Relaxed surfaces of NaAg3Ti4O12 (Im-3)

Miller indices refer to the conventional cell with roughly a = 7.6 Å. A slab's termination, or an adsorbate's site, needn't be the most stable one. Unless it was free, the lattice is the bulk crystal's, which may come from another functional.

A (110) slab (12 Ag, 4 Na, 48 O and 16 Ti atoms), relaxed in r2SCAN with the first 32 atoms held:
80
Lattice="7.5473 0 0 0 10.6735 0 0 0 24.9293" pbc="T T F"
O 3.774 0.564 11.025
O 0 5.901 11.025
Ti 1.887 0 11.095
Ti 5.66 0 11.095
Ag 0 2.668 11.095
Ag 3.774 2.668 11.095
Ti 1.887 5.337 11.095
Ti 5.66 5.337 11.095
Ag 0 8.005 11.095
Ag 3.774 8.005 11.095
O 3.774 4.773 11.166
O 0 10.109 11.166
O 1.438 1.581 12.183
O 6.109 1.581 12.183
O 2.335 6.918 12.183
O 5.212 6.918 12.183
O 1.537 4.32 12.747
O 6.01 4.32 12.747
O 2.236 9.657 12.747
O 5.311 9.657 12.747
O 3.774 2.739 13.199
O 0 8.075 13.199
Na 0 0 13.764
Ag 3.774 0 13.764
Ti 1.887 2.668 13.764
Ti 5.66 2.668 13.764
Ag 0 5.337 13.764
Na 3.774 5.337 13.764
Ti 1.887 8.005 13.764
Ti 5.66 8.005 13.764
O 0 2.598 14.328
O 3.774 7.935 14.328
O 2.288 4.223 7.496
O 5.259 4.223 7.496
O 1.486 9.56 7.496
O 6.062 9.56 7.496
O 0 2.696 7.914
O 3.774 8.033 7.914
Na 3.774 0.019 8.449
Ag 3.774 5.252 8.369
Ag 0 10.589 8.369
Ti 1.8 2.818 8.513
Ti 5.747 2.818 8.513
Na 0 5.356 8.45
Ti 1.974 8.155 8.513
Ti 5.574 8.155 8.513
O 3.774 2.411 8.884
O 0 7.748 8.884
O 1.514 0.901 9.349
O 6.033 0.901 9.349
O 2.26 6.237 9.349
O 5.288 6.237 9.349
O 1.444 3.757 10.041
O 6.103 3.757 10.041
O 2.33 9.093 10.041
O 5.218 9.093 10.041
O 2.17 0.968 14.768
O 5.377 0.968 14.768
O 1.603 6.305 14.768
O 5.944 6.305 14.768
O 2.345 3.698 15.436
O 5.202 3.698 15.436
O 1.428 9.035 15.436
O 6.119 9.035 15.436
Ti 1.964 0.156 16.377
Ti 5.583 0.156 16.377
Ti 1.809 5.492 16.377
Ti 5.738 5.492 16.377
Ag 3.774 2.709 16.472
Ag 0 8.046 16.472
O 0 0.306 16.705
Ag 0 2.545 16.732
O 0 4.747 16.706
O 3.774 5.643 16.705
Ag 3.774 7.882 16.732
O 3.774 10.084 16.706
O 2.268 1.683 17.349
O 5.279 1.683 17.349
O 1.505 7.02 17.348
O 6.042 7.02 17.348

A (110) slab (12 Ag, 4 Na, 48 O and 16 Ti atoms), relaxed in r2SCAN with the first 54 atoms held:
80
Lattice="7.5473 0 0 0 10.6735 0 0 0 24.9293" pbc="T T F"
O 2.288 4.223 6.246
O 5.259 4.223 6.246
O 1.486 9.56 6.246
O 6.062 9.56 6.246
O 0 2.696 6.664
O 3.774 8.033 6.664
Ag 3.774 5.252 7.119
Ag 0 10.589 7.119
Na 3.774 0.019 7.199
Na 0 5.356 7.2
Ti 1.8 2.818 7.263
Ti 5.747 2.818 7.263
Ti 1.974 8.155 7.263
Ti 5.574 8.155 7.263
O 3.774 2.411 7.634
O 0 7.748 7.634
O 1.514 0.901 8.099
O 6.033 0.901 8.099
O 2.26 6.237 8.099
O 5.288 6.237 8.099
O 1.444 3.757 8.791
O 6.103 3.757 8.791
O 2.33 9.093 8.791
O 5.218 9.093 8.791
Ti 1.887 0 9.845
Ti 5.66 0 9.845
O 3.774 0.564 9.775
Ag 0 2.668 9.845
Ag 3.774 2.668 9.845
Ti 1.887 5.337 9.845
Ti 5.66 5.337 9.845
O 0 5.901 9.775
Ag 0 8.005 9.845
Ag 3.774 8.005 9.845
O 3.774 4.773 9.916
O 0 10.109 9.916
O 1.438 1.581 10.933
O 6.109 1.581 10.933
O 2.335 6.918 10.933
O 5.212 6.918 10.933
O 1.537 4.32 11.497
O 6.01 4.32 11.497
O 2.236 9.657 11.497
O 5.311 9.657 11.497
O 3.774 2.739 11.949
O 0 8.075 11.949
Na 0 0 12.514
Ag 3.774 0 12.514
Ti 1.887 2.668 12.514
Ti 5.66 2.668 12.514
Ag 0 5.337 12.514
Na 3.774 5.337 12.514
Ti 1.887 8.005 12.514
Ti 5.66 8.005 12.514
O 0 2.599 12.993
O 3.774 7.936 12.993
O 2.164 0.965 13.517
O 5.383 0.965 13.517
O 1.61 6.302 13.517
O 5.938 6.302 13.517
O 2.338 3.689 14.187
O 5.209 3.689 14.187
O 1.436 9.025 14.187
O 6.112 9.025 14.187
Ti 1.963 0.154 15.126
Ti 5.584 0.154 15.126
Ti 1.81 5.49 15.126
Ti 5.737 5.49 15.126
Ag 3.774 2.704 15.222
Ag 0 8.04 15.222
O 0 0.295 15.45
O 0 4.751 15.45
O 3.774 5.632 15.45
Ag 0 2.542 15.475
Ag 3.774 7.879 15.475
O 3.774 10.087 15.45
O 2.265 1.683 16.098
O 5.283 1.683 16.098
O 1.509 7.02 16.098
O 6.038 7.02 16.098

A (110) slab with O added as an adsorbate (12 Ag, 4 Na, 49 O and 16 Ti atoms, net moment 0.3 μB), relaxed in r2SCAN with the first 56 atoms held:
81
Lattice="7.5473 0 0 0 10.6735 0 0 0 24.9293" pbc="T T F"
O 2.268 1.683 6.331
O 5.279 1.683 6.331
O 1.505 7.02 6.331
O 6.042 7.02 6.331
Ag 0 2.545 6.947
Ag 3.774 7.882 6.947
O 0 0.306 6.974
O 0 4.747 6.973
O 3.774 5.643 6.975
O 3.774 10.084 6.973
Ag 3.774 2.709 7.207
Ag 0 8.046 7.207
Ti 1.964 0.156 7.302
Ti 5.583 0.156 7.302
Ti 1.809 5.492 7.302
Ti 5.738 5.492 7.302
O 2.345 3.698 8.243
O 5.202 3.698 8.243
O 1.428 9.035 8.243
O 6.119 9.035 8.243
O 2.17 0.968 8.911
O 5.377 0.968 8.911
O 1.603 6.305 8.911
O 5.944 6.305 8.911
O 0 2.598 9.351
O 3.774 7.935 9.351
Na 0 0 9.916
Ag 3.774 0 9.916
Ti 1.887 2.668 9.916
Ti 5.66 2.668 9.916
Ag 0 5.337 9.916
Na 3.774 5.337 9.916
Ti 1.887 8.005 9.916
Ti 5.66 8.005 9.916
O 3.774 2.739 10.48
O 0 8.075 10.48
O 1.537 4.32 10.933
O 6.01 4.32 10.933
O 2.236 9.657 10.933
O 5.311 9.657 10.933
O 1.438 1.581 11.497
O 6.109 1.581 11.497
O 2.335 6.918 11.497
O 5.212 6.918 11.497
O 3.774 4.773 12.514
O 0 10.109 12.514
Ti 1.887 0 12.584
Ti 5.66 0 12.584
Ag 0 2.668 12.584
Ag 3.774 2.668 12.584
Ti 1.887 5.337 12.584
Ti 5.66 5.337 12.584
Ag 0 8.005 12.584
Ag 3.774 8.005 12.584
O 3.774 0.564 12.654
O 0 5.901 12.654
O 1.443 3.766 13.632
O 2.33 9.096 13.639
O 5.22 9.116 13.649
O 6.099 3.757 13.674
O 5.311 6.244 14.341
O 2.224 6.263 14.302
O 1.535 0.886 14.351
O 6.042 0.909 14.369
O 3.774 2.462 14.715
O 7.546 7.76 14.806
Ti 1.871 2.835 15.14
Na 0.055 5.356 15.15
Ti 5.849 2.66 15.186
Ti 1.982 8.143 15.155
Ti 5.593 8.152 15.16
Ag 3.749 5.283 15.314
Ag 0.028 10.569 15.339
Na 3.742 10.668 15.263
O 0.042 2.685 15.745
O 3.773 8.029 15.76
O 2.269 4.223 16.192
O 6.078 9.544 16.203
O 1.508 9.551 16.199
O 5.313 4.366 16.293
O 5.071 3.15 16.889

A (110) slab with O2H added as an adsorbate (12 Ag, 1 H, 4 Na, 50 O and 16 Ti atoms, net moment 1.3 μB), relaxed in r2SCAN with the first 56 atoms held:
83
Lattice="7.5473 0 0 0 10.6735 0 0 0 24.9293" pbc="T T F"
O 2.268 1.683 6.331
O 5.279 1.683 6.331
O 1.505 7.02 6.331
O 6.042 7.02 6.331
Ag 0 2.545 6.947
Ag 3.774 7.882 6.947
O 0 0.306 6.974
O 0 4.747 6.973
O 3.774 5.643 6.975
O 3.774 10.084 6.973
Ag 3.774 2.709 7.207
Ag 0 8.046 7.207
Ti 1.964 0.156 7.302
Ti 5.583 0.156 7.302
Ti 1.809 5.492 7.302
Ti 5.738 5.492 7.302
O 2.345 3.698 8.243
O 5.202 3.698 8.243
O 1.428 9.035 8.243
O 6.119 9.035 8.243
O 2.17 0.968 8.911
O 5.377 0.968 8.911
O 1.603 6.305 8.911
O 5.944 6.305 8.911
O 0 2.598 9.351
O 3.774 7.935 9.351
Na 0 0 9.916
Ag 3.774 0 9.916
Ti 1.887 2.668 9.916
Ti 5.66 2.668 9.916
Ag 0 5.337 9.916
Na 3.774 5.337 9.916
Ti 1.887 8.005 9.916
Ti 5.66 8.005 9.916
O 3.774 2.739 10.48
O 0 8.075 10.48
O 1.537 4.32 10.933
O 6.01 4.32 10.933
O 2.236 9.657 10.933
O 5.311 9.657 10.933
O 1.438 1.581 11.497
O 6.109 1.581 11.497
O 2.335 6.918 11.497
O 5.212 6.918 11.497
O 3.774 4.773 12.514
O 0 10.109 12.514
Ti 1.887 0 12.584
Ti 5.66 0 12.584
Ag 0 2.668 12.584
Ag 3.774 2.668 12.584
Ti 1.887 5.337 12.584
Ti 5.66 5.337 12.584
Ag 0 8.005 12.584
Ag 3.774 8.005 12.584
O 3.774 0.564 12.654
O 0 5.901 12.654
O 1.421 3.718 13.623
O 6.142 3.733 13.635
O 2.302 9.082 13.612
O 5.248 9.083 13.611
O 1.431 0.928 14.259
O 6.05 0.918 14.323
O 2.257 6.249 14.31
O 5.283 6.259 14.291
O 3.808 2.618 14.526
O 7.537 7.746 14.8
Ti 1.969 8.162 15.14
Ti 5.587 8.166 15.138
Ti 5.724 2.789 15.214
Na 0.037 5.299 15.179
Ti 1.809 2.68 15.343
Ag 3.78 5.287 15.273
Ag 7.534 10.589 15.311
O 7.519 2.699 15.807
O 3.775 8.039 15.784
O 2.341 4.234 16.147
O 5.282 4.287 16.154
O 1.46 9.523 16.2
O 6.053 9.546 16.215
Na 3.765 10.277 16.621
O 2.76 1.605 16.689
O 4.088 2.081 17.022
H 3.931 3.027 17.21

A (110) slab with O2H added as an adsorbate (12 Ag, 1 H, 4 Na, 50 O and 16 Ti atoms, net moment 2 μB), relaxed in r2SCAN with the first 56 atoms held:
83
Lattice="7.5473 0 0 0 10.6735 0 0 0 24.9293" pbc="T T F"
O 2.268 1.683 6.331
O 5.279 1.683 6.331
O 1.505 7.02 6.331
O 6.042 7.02 6.331
Ag 0 2.545 6.947
Ag 3.774 7.882 6.947
O 0 0.306 6.974
O 0 4.747 6.973
O 3.774 5.643 6.975
O 3.774 10.084 6.973
Ag 3.774 2.709 7.207
Ag 0 8.046 7.207
Ti 1.964 0.156 7.302
Ti 5.583 0.156 7.302
Ti 1.809 5.492 7.302
Ti 5.738 5.492 7.302
O 2.345 3.698 8.243
O 5.202 3.698 8.243
O 1.428 9.035 8.243
O 6.119 9.035 8.243
O 2.17 0.968 8.911
O 5.377 0.968 8.911
O 1.603 6.305 8.911
O 5.944 6.305 8.911
O 0 2.598 9.351
O 3.774 7.935 9.351
Na 0 0 9.916
Ag 3.774 0 9.916
Ti 1.887 2.668 9.916
Ti 5.66 2.668 9.916
Ag 0 5.337 9.916
Na 3.774 5.337 9.916
Ti 1.887 8.005 9.916
Ti 5.66 8.005 9.916
O 3.774 2.739 10.48
O 0 8.075 10.48
O 1.537 4.32 10.933
O 6.01 4.32 10.933
O 2.236 9.657 10.933
O 5.311 9.657 10.933
O 1.438 1.581 11.497
O 6.109 1.581 11.497
O 2.335 6.918 11.497
O 5.212 6.918 11.497
O 3.774 4.773 12.514
O 0 10.109 12.514
Ti 1.887 0 12.584
Ti 5.66 0 12.584
Ag 0 2.668 12.584
Ag 3.774 2.668 12.584
Ti 1.887 5.337 12.584
Ti 5.66 5.337 12.584
Ag 0 8.005 12.584
Ag 3.774 8.005 12.584
O 3.774 0.564 12.654
O 0 5.901 12.654
O 1.456 3.775 13.662
O 6.09 3.757 13.653
O 2.29 9.07 13.704
O 5.232 9.08 13.668
O 1.527 0.902 14.333
O 6.027 0.899 14.331
O 2.285 6.254 14.37
O 5.325 6.257 14.367
O 3.795 2.386 14.87
O 0.068 7.743 14.936
Ti 1.952 7.991 15.095
Na 3.772 0.01 15.198
Ti 1.811 2.815 15.177
Ti 5.728 2.808 15.168
Na 7.499 5.318 15.245
Ti 5.532 8.15 15.203
Ag 7.529 10.614 15.315
Ag 3.818 5.238 15.355
O 0.009 2.678 15.775
O 3.772 8.038 15.811
O 2.312 4.2 16.217
O 5.313 4.221 16.227
O 6.06 9.566 16.219
O 1.525 9.636 16.322
H 1.178 9.459 17.203
O 1.49 6.744 17.413
O 1.283 7.273 18.479

A (110) slab with O2H added as an adsorbate (12 Ag, 1 H, 4 Na, 50 O and 16 Ti atoms, net moment 1.3 μB), relaxed in r2SCAN with the first 56 atoms held:
83
Lattice="7.5473 0 0 0 10.6735 0 0 0 24.9293" pbc="T T F"
O 2.268 1.683 6.331
O 5.279 1.683 6.331
O 1.505 7.02 6.331
O 6.042 7.02 6.331
Ag 0 2.545 6.947
Ag 3.774 7.882 6.947
O 0 0.306 6.974
O 0 4.747 6.973
O 3.774 5.643 6.975
O 3.774 10.084 6.973
Ag 3.774 2.709 7.207
Ag 0 8.046 7.207
Ti 1.964 0.156 7.302
Ti 5.583 0.156 7.302
Ti 1.809 5.492 7.302
Ti 5.738 5.492 7.302
O 2.345 3.698 8.243
O 5.202 3.698 8.243
O 1.428 9.035 8.243
O 6.119 9.035 8.243
O 2.17 0.968 8.911
O 5.377 0.968 8.911
O 1.603 6.305 8.911
O 5.944 6.305 8.911
O 0 2.598 9.351
O 3.774 7.935 9.351
Na 0 0 9.916
Ag 3.774 0 9.916
Ti 1.887 2.668 9.916
Ti 5.66 2.668 9.916
Ag 0 5.337 9.916
Na 3.774 5.337 9.916
Ti 1.887 8.005 9.916
Ti 5.66 8.005 9.916
O 3.774 2.739 10.48
O 0 8.075 10.48
O 1.537 4.32 10.933
O 6.01 4.32 10.933
O 2.236 9.657 10.933
O 5.311 9.657 10.933
O 1.438 1.581 11.497
O 6.109 1.581 11.497
O 2.335 6.918 11.497
O 5.212 6.918 11.497
O 3.774 4.773 12.514
O 0 10.109 12.514
Ti 1.887 0 12.584
Ti 5.66 0 12.584
Ag 0 2.668 12.584
Ag 3.774 2.668 12.584
Ti 1.887 5.337 12.584
Ti 5.66 5.337 12.584
Ag 0 8.005 12.584
Ag 3.774 8.005 12.584
O 3.774 0.564 12.654
O 0 5.901 12.654
O 1.455 3.765 13.629
O 6.098 3.766 13.63
O 2.371 9.068 13.636
O 5.193 9.055 13.621
O 1.511 0.923 14.277
O 6.03 0.917 14.296
O 2.241 6.262 14.334
O 5.237 6.271 14.267
O 0.03 7.925 14.533
O 3.765 2.397 14.81
Ti 1.821 2.827 15.157
Ti 5.743 2.829 15.162
Ti 1.96 8.153 15.238
Na 3.817 10.654 15.181
Ag 3.759 5.271 15.298
Ag 0.006 10.643 15.264
Ti 5.586 8.042 15.36
Na 0.026 5.317 15.516
O 0.004 2.705 15.752
O 3.74 8.046 15.81
O 6.109 9.601 16.141
O 1.517 9.661 16.142
O 2.284 4.236 16.176
O 5.232 4.221 16.158
O 6.549 6.975 16.686
O 0.321 7.457 17.025
H 0.153 8.399 17.22
